Relaxed point defects in SnGeSi6 (R3m)

Each is one defect in a periodic cell, named by the atoms that it adds and removes. Nearby atoms may have rearranged, and its site needn't be the most stable one. Unless it was free, the lattice is the bulk crystal's, which may come from another functional.

One Sn vacancy (Ge6Si36Sn5, charge +2), relaxed in r2SCAN:
47
Lattice="0 -9.1622 -3.2319 7.9347 4.5811 -3.2319 3.9673 -6.8716 9.6956" pbc="T T T"
Si 5.832 -5.82 -4.438
Si 7.957 -2.145 -4.429
Si 1.998 -5.731 -2.092
Si 6.053 -5.683 -2.061
Si 7.948 -2.386 -2.055
Si 5.975 1.121 -2.066
Sn 3.975 -2.301 -2.015
Ge 4.003 -6.85 -1.388
Ge 7.954 -0.039 -1.337
Si 7.956 -6.784 -1.2
Si 1.885 -3.507 -1.195
Si 6.045 -3.486 -1.178
Si 3.979 0.114 -1.196
Si 1.912 -10.261 1.139
Si 5.957 -10.286 1.185
Si 7.935 -6.901 1.184
Sn 3.971 -6.831 1.203
Si 1.959 -3.408 1.162
Si 5.924 -3.417 1.203
Si 9.933 -3.436 1.208
Si 3.946 0.009 1.159
Sn 7.938 -0.036 1.248
Si 9.918 -10.324 1.27
Ge 3.944 -11.429 1.86
Ge 7.922 -4.594 1.912
Si 7.921 -11.359 2.019
Si 1.916 -8.071 2.046
Si 6.037 -8.059 2.038
Si 9.832 -8.081 2.014
Si 5.82 -1.202 2.042
Si 1.98 -1.136 1.963
Si 3.951 -4.428 2.058
Si 10.033 -1.232 2.088
Sn 3.959 -11.425 4.444
Si 7.966 -11.446 4.381
Si 9.921 -8.071 4.374
Si 5.91 -8.005 4.426
Si 3.943 -4.596 4.442
Sn 7.915 -4.62 4.486
Ge 7.913 -9.161 5.126
Si 6.057 -12.642 5.238
Si 3.964 -9.031 5.318
Si 5.809 -5.803 5.317
Si 10.026 -5.834 5.27
Si 3.963 -9.205 7.716
Si 5.974 -5.719 7.724
Ge 3.987 -6.895 8.601

One Sn vacancy (Ge6Si36Sn5, charge -2, atomic moments summing to 0.9 μB), loosely relaxed in r2SCAN:
47
Lattice="0 -9.1622 -3.2319 7.9347 4.5811 -3.2319 3.9673 -6.8716 9.6956" pbc="T T T"
Si 6.129 -5.629 -4.708
Si 8.057 -2.585 -4.521
Si 6.058 -5.664 -2.215
Si 7.969 -2.324 -2.12
Si 5.935 1.199 -2.07
Si 1.945 -5.757 -2.02
Sn 3.96 -2.288 -2.004
Ge 4.04 -6.823 -1.432
Ge 7.938 0.009 -1.392
Si 1.802 -10.052 -1.296
Si 7.954 -6.734 -1.228
Si 1.872 -3.505 -1.177
Si 6.077 -3.482 -1.231
Si 3.964 0.134 -1.19
Si 1.951 -10.248 1.106
Si 5.948 -10.295 1.18
Si 7.941 -6.9 1.178
Sn 3.962 -6.82 1.167
Si 5.919 -3.411 1.171
Si 9.942 -3.422 1.206
Si 1.952 -3.261 1.201
Si 3.915 -0.005 1.188
Sn 7.936 0.004 1.201
Ge 3.933 -11.429 1.895
Ge 7.913 -4.586 1.926
Si 7.908 -11.352 2.032
Si 1.897 -8.059 2.045
Si 9.822 -8.122 2.045
Si 6.026 -8.049 2.046
Si 3.923 -4.412 2.037
Si 5.83 -1.176 2.023
Si 10.006 -1.208 2.093
Si 7.973 -11.523 4.404
Si 10.038 -8.159 4.425
Si 5.929 -8.015 4.448
Si 3.955 -4.603 4.437
Sn 3.974 -11.462 4.488
Sn 7.934 -4.641 4.519
Si 9.928 -1.203 4.494
Ge 7.954 -9.205 5.112
Si 6.07 -12.688 5.295
Si 3.961 -9.054 5.331
Si 10.05 -5.895 5.258
Si 5.814 -5.807 5.368
Si 3.949 -9.155 7.734
Si 5.85 -5.795 7.806
Ge 3.818 -6.974 8.963

One Sn vacancy (Ge6Si36Sn5, charge -4), loosely relaxed in r2SCAN:
47
Lattice="0 -9.1622 -3.2319 7.9347 4.5811 -3.2319 3.9673 -6.8716 9.6956" pbc="T T T"
Si 6.297 -5.512 -4.626
Si 7.905 -2.704 -4.644
Si 5.986 -5.704 -2.188
Si 7.922 -2.362 -2.189
Si 1.865 -5.808 -2.034
Sn 3.943 -2.28 -1.998
Si 5.972 1.274 -2.023
Si 1.674 -10.15 -1.407
Ge 3.969 -6.877 -1.428
Ge 7.936 -0.032 -1.412
Si 7.921 -6.741 -1.23
Si 1.865 -3.548 -1.196
Si 6.05 -3.509 -1.224
Si 4.001 0.155 -1.2
Si 1.921 -10.283 1.029
Si 5.965 -10.306 1.186
Sn 3.939 -6.863 1.166
Si 7.936 -6.893 1.173
Si 5.916 -3.421 1.177
Si 9.943 -3.421 1.188
Si 1.979 -3.327 1.192
Si 3.846 -0.07 1.184
Sn 7.928 -0.011 1.188
Si 10.001 -10.352 1.299
Ge 3.926 -11.426 1.887
Ge 7.921 -4.579 1.925
Si 1.856 -8.092 2.006
Si 6.024 -8.059 2.042
Si 3.937 -4.458 2.034
Si 5.816 -1.185 2.026
Si 7.96 -11.317 2.064
Si 9.812 -8.094 2.057
Si 10.007 -1.204 2.108
Si 8.042 -11.51 4.447
Si 10.019 -8.074 4.444
Si 5.922 -8 4.445
Si 3.964 -4.609 4.434
Sn 3.984 -11.453 4.489
Sn 7.956 -4.596 4.521
Ge 7.955 -9.173 5.111
Si 6.1 -12.669 5.278
Si 3.96 -9.04 5.346
Si 5.846 -5.784 5.346
Si 10.073 -5.82 5.289
Si 3.988 -9.069 7.776
Si 5.887 -5.777 7.768
Ge 3.982 -6.861 9.155

One Sn vacancy (Ge6Si36Sn5, charge +1, atomic moments summing to 0.4 μB), loosely relaxed in r2SCAN:
47
Lattice="0 -9.1622 -3.2319 7.9347 4.5811 -3.2319 3.9673 -6.8716 9.6956" pbc="T T T"
Si 6.047 -5.692 -4.726
Si 8.034 -2.252 -4.433
Si 6.103 -5.64 -2.227
Si 2.021 -5.715 -2.073
Si 5.944 1.146 -2.092
Si 7.968 -2.351 -2.046
Sn 3.978 -2.293 -2.02
Ge 4.074 -6.799 -1.432
Ge 7.934 -0.007 -1.35
Si 2.046 -10.227 -1.198
Si 7.946 -6.755 -1.221
Si 1.887 -3.491 -1.185
Si 6.063 -3.484 -1.212
Si 3.954 0.122 -1.199
Si 5.936 -10.281 1.175
Si 1.935 -10.239 1.193
Si 7.928 -6.898 1.178
Sn 3.987 -6.803 1.169
Si 5.924 -3.416 1.184
Si 9.935 -3.431 1.225
Si 1.947 -3.35 1.179
Si 3.985 0.043 1.159
Sn 7.944 -0.015 1.237
Si 9.868 -10.349 1.263
Ge 3.943 -11.432 1.881
Ge 7.911 -4.597 1.927
Si 7.872 -11.372 2.005
Si 9.82 -8.107 2.011
Si 6.028 -8.05 2.043
Si 5.832 -1.192 2.03
Si 1.933 -8.04 2.066
Si 3.942 -4.406 2.061
Si 10.021 -1.227 2.098
Si 7.96 -11.491 4.36
Si 9.952 -8.149 4.377
Si 5.91 -8.009 4.438
Sn 3.959 -11.44 4.468
Sn 7.901 -4.659 4.514
Si 3.942 -4.6 4.452
Ge 7.91 -9.202 5.114
Si 6.059 -12.668 5.256
Si 3.961 -9.041 5.331
Si 10.021 -5.904 5.252
Si 5.78 -5.822 5.383
Si 3.935 -9.226 7.723
Si 5.857 -5.781 7.829
Ge 3.783 -7.002 8.813

One Sn vacancy (Ge6Si36Sn5, charge -1, atomic moments summing to 0.4 μB), loosely relaxed in r2SCAN:
47
Lattice="0 -9.1622 -3.2319 7.9347 4.5811 -3.2319 3.9673 -6.8716 9.6956" pbc="T T T"
Si 6.152 -5.693 -4.823
Si 8.156 -2.597 -4.574
Si 6.125 -5.634 -2.274
Si 7.998 -2.357 -2.15
Si 5.926 1.133 -2.092
Si 3.903 -9.143 -2.028
Si 2 -5.718 -2.027
Sn 3.975 -2.295 -2.013
Ge 4.093 -6.793 -1.454
Ge 7.946 -0.021 -1.393
Si 1.795 -10.022 -1.22
Si 7.963 -6.745 -1.232
Si 1.879 -3.474 -1.155
Si 6.095 -3.474 -1.24
Si 3.941 0.117 -1.169
Si 5.933 -10.291 1.175
Si 1.959 -10.24 1.157
Si 7.934 -6.895 1.175
Sn 3.982 -6.788 1.158
Si 5.922 -3.41 1.17
Si 9.949 -3.419 1.218
Si 1.927 -3.23 1.221
Sn 7.921 -0.01 1.203
Si 9.864 -10.341 1.251
Ge 3.937 -11.427 1.901
Ge 7.911 -4.586 1.925
Si 7.877 -11.37 2.007
Si 9.825 -8.106 2.032
Si 6.024 -8.045 2.046
Si 3.914 -4.38 2.047
Si 5.808 -1.177 2.022
Si 1.926 -8.049 2.058
Si 10.006 -1.21 2.093
Si 7.994 -11.516 4.369
Si 10.056 -8.214 4.401
Si 5.924 -8.017 4.45
Si 3.953 -4.6 4.449
Sn 3.982 -11.442 4.492
Sn 7.909 -4.672 4.518
Ge 7.954 -9.208 5.109
Si 10.027 -5.948 5.244
Si 6.087 -12.664 5.295
Si 3.963 -9.038 5.366
Si 5.78 -5.828 5.414
Ge 11.623 -2.379 5.737
Si 3.917 -9.171 7.777
Si 5.82 -5.788 7.878

One Sn vacancy (Ge6Si36Sn5, charge -3, atomic moments summing to 0.5 μB), loosely relaxed in r2SCAN:
47
Lattice="0 -9.1622 -3.2319 7.9347 4.5811 -3.2319 3.9673 -6.8716 9.6956" pbc="T T T"
Si 6.189 -5.471 -4.673
Si 7.9 -2.653 -4.517
Si 6.014 -5.661 -2.201
Si 7.928 -2.312 -2.12
Si 1.873 -5.831 -2.021
Sn 3.943 -2.281 -1.999
Si 5.974 1.291 -2.048
Si 1.78 -10.109 -1.452
Ge 3.999 -6.861 -1.438
Ge 7.944 0.021 -1.388
Si 7.936 -6.725 -1.243
Si 1.873 -3.569 -1.202
Si 6.055 -3.484 -1.21
Si 4.016 0.158 -1.209
Si 1.919 -10.245 1.013
Si 5.955 -10.297 1.183
Si 7.944 -6.896 1.169
Sn 3.954 -6.844 1.159
Si 5.92 -3.422 1.186
Si 9.94 -3.424 1.195
Si 1.99 -3.313 1.176
Si 3.924 -0.044 1.166
Sn 7.949 0.001 1.208
Ge 3.912 -11.418 1.868
Ge 7.921 -4.588 1.932
Si 1.869 -8.065 2.015
Si 6.028 -8.051 2.038
Si 3.937 -4.449 2.042
Si 5.846 -1.186 2.028
Si 7.925 -11.33 2.058
Si 9.817 -8.119 2.062
Si 10.016 -1.213 2.125
Si 7.969 -11.496 4.434
Si 5.915 -7.999 4.441
Si 3.957 -4.607 4.443
Sn 3.965 -11.467 4.469
Si 10.008 -8.098 4.451
Sn 7.943 -4.61 4.529
Si 9.986 -1.224 4.554
Ge 7.935 -9.17 5.114
Si 6.064 -12.694 5.293
Si 3.96 -9.058 5.321
Si 10.06 -5.842 5.275
Si 5.828 -5.795 5.362
Si 3.985 -9.15 7.731
Si 5.886 -5.802 7.796
Ge 3.966 -7.028 9.096

One Ge vacancy (Ge5Si36Sn6, charge +2), loosely relaxed in r2SCAN:
47
Lattice="0 -9.1622 -3.2319 7.9347 4.5811 -3.2319 3.9673 -6.8716 9.6956" pbc="T T T"
Sn 7.944 -4.543 -5.251
Si 5.876 -5.775 -4.408
Si 7.946 -2.159 -4.36
Si 5.863 1.21 -2.105
Si 1.966 -5.707 -2.001
Si 5.958 -5.719 -1.989
Sn 3.984 -2.321 -1.963
Si 7.922 -2.293 -1.967
Ge 3.947 -6.885 -1.274
Ge 7.873 0.054 -1.344
Si 1.877 -3.488 -1.158
Si 3.977 0.106 -1.203
Si 7.926 -6.701 -1.071
Si 6.092 -3.523 -1.084
Si 1.942 -10.286 1.234
Si 5.965 -10.349 1.194
Si 1.975 -3.409 1.218
Si 3.937 -0.022 1.191
Si 7.94 -6.977 1.321
Sn 3.948 -6.918 1.326
Si 5.87 -3.407 1.307
Si 10.005 -3.386 1.33
Sn 7.919 0.041 1.261
Ge 3.947 -11.445 1.927
Si 6.046 -8.127 2.105
Si 9.859 -8.093 2.111
Si 3.905 -4.496 2.08
Si 2.061 -1.192 2.072
Si 5.843 -1.166 2.074
Si 10.02 -1.153 2.071
Si 1.817 -8.099 2.167
Sn 7.954 -4.589 3.383
Si 7.95 -11.561 4.358
Si 3.997 -4.582 4.429
Si 9.92 -1.152 4.428
Sn 3.99 -11.456 4.485
Si 5.996 -8.016 4.462
Si 9.945 -8.004 4.465
Ge 7.979 -9.232 5.123
Si 5.969 -5.722 5.12
Si 9.916 -5.705 5.139
Si 7.952 -2.292 5.143
Si 6.069 -12.656 5.297
Si 4.012 -9.052 5.327
Si 6.058 -5.667 7.569
Si 3.987 -9.16 7.678
Ge 4.038 -6.836 8.311

One Ge vacancy (Ge5Si36Sn6, charge -2), loosely relaxed in r2SCAN:
47
Lattice="0 -9.1622 -3.2319 7.9347 4.5811 -3.2319 3.9673 -6.8716 9.6956" pbc="T T T"
Sn 7.934 -4.559 -5.273
Si 5.855 -5.782 -4.416
Si 7.952 -2.184 -4.355
Si 5.88 1.19 -2.154
Si 1.976 -5.717 -2.021
Si 5.992 -5.706 -1.978
Sn 3.995 -2.323 -1.983
Si 7.94 -2.327 -1.945
Ge 3.964 -6.867 -1.266
Ge 7.888 0.034 -1.327
Si 1.892 -3.49 -1.16
Si 3.961 0.12 -1.221
Si 2.053 -10.34 -1.143
Si 7.936 -6.737 -1.008
Si 6.068 -3.505 -1.017
Si 5.978 -10.305 1.197
Si 9.893 -10.301 1.2
Si 1.976 -3.417 1.224
Si 3.947 0.001 1.192
Si 1.941 -10.283 1.276
Sn 3.953 -6.891 1.332
Sn 7.921 0.03 1.275
Si 7.944 -6.83 1.448
Si 5.984 -3.458 1.427
Si 9.89 -3.454 1.471
Ge 3.973 -11.453 1.914
Si 6.066 -8.121 2.083
Si 9.834 -8.117 2.094
Si 3.935 -4.446 2.069
Si 5.814 -1.184 2.057
Si 10.047 -1.171 2.066
Si 1.857 -8.093 2.245
Sn 7.942 -4.581 3.299
Si 7.942 -11.538 4.297
Si 5.953 -8.005 4.446
Si 3.979 -4.6 4.429
Sn 3.957 -11.448 4.484
Si 9.973 -7.99 4.465
Si 6.025 -5.687 5.037
Ge 7.967 -9.207 5.113
Si 9.864 -5.685 5.091
Si 7.942 -2.373 5.061
Si 6.061 -12.658 5.258
Si 4.014 -9.037 5.316
Si 6.036 -5.674 7.504
Si 3.97 -9.209 7.675
Ge 4.012 -6.857 8.287

One Ge vacancy (Ge5Si36Sn6, charge +1, atomic moments summing to 0.4 μB), relaxed in r2SCAN:
47
Lattice="0 -9.1622 -3.2319 7.9347 4.5811 -3.2319 3.9673 -6.8716 9.6956" pbc="T T T"
Sn 7.943 -4.544 -5.256
Si 5.874 -5.778 -4.41
Si 7.945 -2.163 -4.357
Si 5.867 1.206 -2.119
Si 1.972 -5.714 -2.005
Si 5.963 -5.713 -1.995
Sn 3.994 -2.325 -1.968
Si 7.932 -2.308 -1.954
Ge 3.955 -6.884 -1.273
Ge 7.873 0.046 -1.338
Si 1.886 -3.49 -1.157
Si 3.972 0.109 -1.212
Si 7.926 -6.705 -1.071
Si 6.086 -3.52 -1.069
Si 1.944 -10.275 1.246
Si 5.965 -10.346 1.191
Si 1.971 -3.41 1.221
Si 3.943 -0.019 1.19
Si 7.924 -6.968 1.327
Sn 3.931 -6.914 1.317
Si 5.893 -3.442 1.335
Sn 7.926 0.033 1.271
Si 9.94 -3.433 1.416
Ge 3.947 -11.45 1.925
Si 6.034 -8.124 2.102
Si 9.855 -8.087 2.106
Si 3.903 -4.487 2.073
Si 2.059 -1.184 2.077
Si 5.842 -1.182 2.066
Si 10.039 -1.164 2.064
Si 1.832 -8.097 2.216
Sn 7.97 -4.573 3.337
Si 7.949 -11.557 4.355
Si 3.991 -4.586 4.426
Si 9.922 -1.148 4.42
Sn 3.989 -11.443 4.486
Si 5.977 -8.005 4.461
Si 9.945 -7.993 4.465
Ge 7.971 -9.222 5.117
Si 5.994 -5.697 5.085
Si 9.911 -5.684 5.127
Si 7.958 -2.293 5.141
Si 6.064 -12.661 5.29
Si 4.017 -9.04 5.328
Si 6.051 -5.667 7.543
Si 3.995 -9.17 7.678
Ge 4.036 -6.84 8.313

One Ge vacancy (Ge5Si36Sn6, charge -1, atomic moments summing to 0.4 μB), relaxed in r2SCAN:
47
Lattice="0 -9.1622 -3.2319 7.9347 4.5811 -3.2319 3.9673 -6.8716 9.6956" pbc="T T T"
Sn 7.94 -4.549 -5.268
Si 5.867 -5.777 -4.409
Si 7.944 -2.172 -4.354
Si 5.877 1.201 -2.137
Si 1.975 -5.72 -2.016
Si 5.983 -5.708 -1.983
Sn 4 -2.324 -1.974
Si 7.937 -2.318 -1.944
Ge 3.963 -6.876 -1.269
Ge 7.882 0.041 -1.328
Si 1.893 -3.492 -1.161
Si 3.966 0.118 -1.221
Si 2.055 -10.338 -1.144
Si 7.932 -6.728 -1.035
Si 6.076 -3.512 -1.032
Si 5.975 -10.333 1.196
Si 1.973 -3.411 1.222
Si 3.95 -0.009 1.191
Si 1.944 -10.277 1.268
Sn 3.942 -6.904 1.324
Sn 7.923 0.03 1.279
Si 7.926 -6.883 1.398
Si 5.946 -3.469 1.4
Si 9.898 -3.457 1.464
Ge 3.961 -11.459 1.919
Si 6.05 -8.132 2.089
Si 9.84 -8.099 2.099
Si 3.912 -4.466 2.072
Si 5.829 -1.193 2.062
Si 10.046 -1.175 2.064
Si 1.849 -8.094 2.242
Sn 7.934 -4.587 3.265
Si 7.949 -11.541 4.331
Si 3.976 -4.601 4.429
Si 9.913 -1.138 4.426
Sn 3.97 -11.443 4.486
Si 5.954 -8.004 4.451
Si 9.955 -7.979 4.465
Si 6.019 -5.683 5.033
Ge 7.965 -9.207 5.116
Si 9.888 -5.663 5.11
Si 7.966 -2.338 5.11
Si 6.062 -12.661 5.268
Si 4.015 -9.037 5.32
Si 6.045 -5.668 7.505
Si 3.988 -9.19 7.676
Ge 4.028 -6.847 8.297

One Si vacancy (Ge6Si35Sn6, charge +2), loosely relaxed in r2SCAN:
47
Lattice="0 -9.1622 -3.2319 7.9347 4.5811 -3.2319 3.9673 -6.8716 9.6956" pbc="T T T"
Sn 7.89 -4.501 -5.269
Si 5.846 -5.726 -4.369
Si 7.85 -2.085 -4.426
Si 3.928 -9.171 -2.002
Si 1.912 -5.678 -2.029
Si 5.928 -5.68 -2.004
Sn 3.901 -2.28 -1.994
Si 7.855 -2.272 -2.046
Si 5.8 1.247 -2.014
Ge 7.849 0.056 -1.404
Ge 3.917 -6.848 -1.324
Si 7.891 -6.735 -1.172
Si 1.77 -3.456 -1.2
Si 6.008 -3.474 -1.146
Si 3.936 0.113 -1.139
Si 5.985 -10.401 1.164
Si 1.907 -10.282 1.192
Sn 3.937 -6.899 1.243
Si 7.894 -6.946 1.201
Si 1.941 -3.389 1.178
Si 9.932 -3.384 1.204
Sn 7.907 0.032 1.181
Si 5.883 -3.407 1.251
Ge 3.931 -11.439 1.877
Ge 7.93 -4.599 1.936
Si 1.804 -8.062 2.039
Si 6.036 -8.146 2.024
Si 9.787 -8.087 2.007
Si 3.917 -4.475 2.021
Si 2.02 -1.165 2.047
Si 5.846 -1.184 2.039
Si 10.028 -1.158 1.988
Si 9.808 -7.985 4.347
Si 7.921 -11.533 4.412
Sn 3.943 -11.441 4.432
Si 5.956 -8.014 4.383
Si 4.037 -4.568 4.386
Si 9.9 -1.149 4.352
Sn 9.248 -5.32 5.016
Ge 7.908 -9.193 5.117
Si 3.953 -9.015 5.229
Si 5.965 -5.786 5.248
Si 6.011 -12.623 5.288
Si 8.007 -2.294 5.259
Si 3.903 -9.071 7.571
Si 6.031 -5.657 7.643
Ge 3.976 -6.806 8.302

One Si vacancy (Ge6Si35Sn6, charge -2), loosely relaxed in r2SCAN:
47
Lattice="0 -9.1622 -3.2319 7.9347 4.5811 -3.2319 3.9673 -6.8716 9.6956" pbc="T T T"
Sn 7.864 -4.517 -5.267
Si 7.791 -2.064 -4.473
Si 5.813 -5.744 -4.37
Si 7.867 -2.269 -2.084
Si 5.74 1.273 -2.108
Si 1.89 -5.669 -2.046
Si 5.937 -5.677 -2.01
Sn 3.92 -2.275 -1.999
Ge 7.801 0.076 -1.418
Ge 3.914 -6.846 -1.314
Si 7.906 -6.745 -1.193
Si 1.743 -3.42 -1.238
Si 6.022 -3.472 -1.136
Si 3.926 0.127 -1.13
Si 6.066 -10.424 1.211
Si 1.94 -10.289 1.178
Si 7.925 -6.862 1.176
Si 1.949 -3.41 1.159
Si 9.889 -3.432 1.16
Si 3.947 -0.028 1.235
Sn 7.935 0.022 1.185
Sn 3.979 -6.9 1.254
Si 6.001 -3.464 1.283
Ge 3.976 -11.462 1.886
Si 6.093 -8.133 2.034
Si 9.777 -8.09 1.99
Si 1.838 -8.047 2.011
Si 3.962 -4.465 2.041
Si 2.019 -1.174 2.034
Si 10.048 -1.197 1.997
Si 5.874 -1.215 2.069
Ge 8.021 -4.635 2.178
Si 9.735 -7.864 4.344
Si 7.913 -11.486 4.416
Si 5.928 -7.99 4.413
Si 4.1 -4.624 4.429
Si 9.873 -1.135 4.389
Sn 3.936 -11.432 4.46
Sn 8.905 -5.145 4.884
Ge 7.894 -9.197 5.103
Si 3.955 -8.999 5.223
Si 6.14 -5.753 5.247
Si 6.02 -12.644 5.265
Si 8.073 -2.455 5.259
Si 3.758 -9.098 7.586
Si 5.965 -5.7 7.646
Ge 3.961 -6.821 8.309

One Si vacancy (Ge6Si35Sn6, charge -4), relaxed in r2SCAN:
47
Lattice="0 -9.1622 -3.2319 7.9347 4.5811 -3.2319 3.9673 -6.8716 9.6956" pbc="T T T"
Sn 7.914 -4.573 -5.215
Si 5.824 -5.797 -4.425
Si 7.932 -2.154 -4.415
Sn 3.949 -2.279 -2.198
Si 1.957 -5.675 -2.028
Si 5.963 -5.715 -2.043
Si 7.945 -2.314 -2.023
Si 5.891 1.141 -2.046
Ge 3.958 -6.875 -1.273
Ge 7.925 0.01 -1.327
Si 7.967 -6.728 -1.212
Si 5.992 -3.469 -1.21
Si 1.889 -3.436 -1.194
Si 3.917 0.087 -1.211
Si 2.002 -10.263 1.198
Si 6.015 -10.271 1.161
Si 9.884 -10.287 1.209
Si 7.936 -6.936 1.153
Si 5.921 -3.46 1.185
Si 2.022 -3.432 1.196
Si 3.965 -0.029 1.176
Sn 7.933 0.004 1.247
Sn 4.121 -6.954 1.315
Si 9.972 -3.469 1.269
Ge 4.009 -11.421 1.924
Ge 7.931 -4.621 1.918
Si 7.941 -11.413 2.023
Si 9.882 -8.045 2.021
Si 5.852 -1.24 2.026
Si 1.929 -8.048 2.095
Si 3.972 -4.509 2.098
Si 2.08 -1.192 2.051
Si 10.024 -1.199 2.055
Si 6.207 -8.162 2.213
Si 7.941 -11.416 4.428
Si 9.883 -8.054 4.428
Sn 3.987 -11.283 4.519
Sn 7.802 -4.686 4.509
Si 4.025 -4.596 4.507
Ge 7.615 -8.978 4.852
Si 6.042 -12.612 5.282
Si 4.189 -8.815 5.265
Si 5.76 -6.064 5.279
Si 9.979 -5.808 5.267
Si 3.91 -9.191 7.62
Si 5.938 -5.66 7.629
Ge 3.958 -6.874 8.37

One Si vacancy (Ge6Si35Sn6, charge +1, atomic moments summing to 0.5 μB), loosely relaxed in r2SCAN:
47
Lattice="0 -9.1622 -3.2319 7.9347 4.5811 -3.2319 3.9673 -6.8716 9.6956" pbc="T T T"
Sn 7.892 -4.493 -5.281
Si 5.846 -5.714 -4.361
Si 7.83 -2.068 -4.439
Si 7.853 -2.271 -2.053
Si 3.932 -9.175 -2.007
Si 1.906 -5.673 -2.04
Si 5.93 -5.678 -1.999
Sn 3.908 -2.272 -1.999
Si 5.803 1.267 -2.018
Ge 7.839 0.061 -1.404
Ge 3.909 -6.85 -1.318
Si 7.895 -6.739 -1.174
Si 1.774 -3.444 -1.212
Si 3.937 0.125 -1.152
Si 6.007 -3.472 -1.136
Si 6.034 -10.451 1.181
Si 1.916 -10.283 1.191
Si 7.895 -6.939 1.194
Si 1.936 -3.39 1.17
Si 9.883 -3.415 1.227
Sn 7.903 0.027 1.186
Sn 3.944 -6.92 1.253
Si 5.89 -3.427 1.259
Ge 3.945 -11.45 1.875
Si 6.051 -8.177 2.007
Si 9.787 -8.081 2.012
Si 3.906 -4.481 2.013
Si 2.017 -1.16 2.044
Si 10.014 -1.18 2.005
Si 1.8 -8.063 2.053
Ge 7.886 -4.649 2.056
Si 5.848 -1.203 2.051
Si 7.935 -11.499 4.416
Sn 3.94 -11.44 4.438
Si 5.945 -8.021 4.367
Si 9.786 -7.917 4.357
Si 4.008 -4.585 4.379
Si 9.893 -1.133 4.376
Sn 9.258 -5.221 5.019
Ge 7.91 -9.186 5.11
Si 3.944 -9.009 5.225
Si 5.959 -5.784 5.181
Si 6.028 -12.608 5.271
Si 8.073 -2.414 5.261
Si 3.905 -9.054 7.571
Si 6.041 -5.637 7.6
Ge 3.995 -6.783 8.283

One Si vacancy (Ge6Si35Sn6, charge -1, atomic moments summing to 0.5 μB), loosely relaxed in r2SCAN:
47
Lattice="0 -9.1622 -3.2319 7.9347 4.5811 -3.2319 3.9673 -6.8716 9.6956" pbc="T T T"
Sn 7.877 -4.508 -5.267
Si 7.796 -2.063 -4.464
Si 5.826 -5.728 -4.363
Si 7.857 -2.269 -2.075
Si 5.767 1.282 -2.087
Si 1.892 -5.678 -2.043
Si 5.934 -5.68 -2.005
Sn 3.914 -2.272 -1.995
Ge 7.813 0.072 -1.418
Ge 3.911 -6.851 -1.315
Si 7.905 -6.745 -1.193
Si 1.756 -3.437 -1.225
Si 6.016 -3.476 -1.128
Si 3.934 0.13 -1.145
Si 6.063 -10.44 1.207
Si 1.934 -10.284 1.179
Si 7.914 -6.892 1.171
Si 1.948 -3.404 1.166
Si 9.879 -3.435 1.187
Si 3.948 -0.025 1.228
Sn 7.921 0.022 1.181
Sn 3.965 -6.91 1.254
Si 5.972 -3.462 1.283
Ge 3.966 -11.454 1.88
Si 1.823 -8.051 2.028
Si 6.078 -8.15 2.019
Si 9.779 -8.089 1.993
Si 3.944 -4.473 2.032
Si 2.024 -1.168 2.035
Si 10.032 -1.198 2.002
Si 5.87 -1.218 2.066
Ge 7.974 -4.667 2.163
Si 9.749 -7.867 4.343
Si 7.923 -11.481 4.425
Sn 3.936 -11.439 4.449
Si 5.941 -8 4.394
Si 4.056 -4.608 4.411
Si 9.871 -1.135 4.39
Sn 9.007 -5.139 4.903
Ge 7.903 -9.19 5.109
Si 3.948 -9.005 5.219
Si 6.066 -5.758 5.216
Si 6.026 -12.625 5.27
Si 8.076 -2.458 5.277
Si 3.831 -9.071 7.578
Si 5.996 -5.672 7.628
Ge 3.97 -6.799 8.304

One Si vacancy (Ge6Si35Sn6, charge -3, atomic moments summing to 0.5 μB), relaxed in r2SCAN:
47
Lattice="0 -9.1622 -3.2319 7.9347 4.5811 -3.2319 3.9673 -6.8716 9.6956" pbc="T T T"
Sn 7.923 -4.577 -5.211
Si 5.832 -5.79 -4.42
Si 7.95 -2.161 -4.417
Sn 3.904 -2.241 -2.24
Si 1.985 -5.677 -2.007
Si 5.964 -5.709 -2.036
Si 7.944 -2.306 -2.032
Si 5.886 1.144 -2.046
Ge 7.921 0.017 -1.337
Ge 3.983 -6.885 -1.244
Si 7.955 -6.735 -1.196
Si 5.976 -3.45 -1.245
Si 1.876 -3.431 -1.205
Si 3.909 0.107 -1.202
Si 1.993 -10.265 1.212
Si 6.019 -10.325 1.162
Si 9.887 -10.288 1.209
Si 7.972 -6.928 1.18
Si 5.891 -3.454 1.164
Si 2.021 -3.433 1.188
Si 3.965 -0.033 1.187
Sn 7.927 0.013 1.238
Si 9.932 -3.456 1.276
Sn 4.116 -6.965 1.374
Ge 4 -11.43 1.938
Ge 7.901 -4.609 1.914
Si 9.921 -8.036 2.006
Si 5.852 -1.235 2.022
Si 1.909 -8.051 2.108
Si 3.965 -4.507 2.103
Si 2.082 -1.201 2.061
Si 10.008 -1.191 2.059
Si 6.246 -8.209 2.211
Si 7.941 -11.442 4.399
Si 9.938 -8.025 4.399
Sn 4.014 -11.262 4.523
Sn 7.783 -4.708 4.503
Si 4.013 -4.605 4.513
Ge 7.711 -9.005 4.778
Si 7.954 -2.279 5.24
Si 6.052 -12.61 5.296
Si 4.128 -8.797 5.268
Si 5.744 -6.071 5.302
Si 9.972 -5.796 5.263
Si 3.899 -9.177 7.62
Si 5.93 -5.652 7.642
Ge 3.956 -6.869 8.379
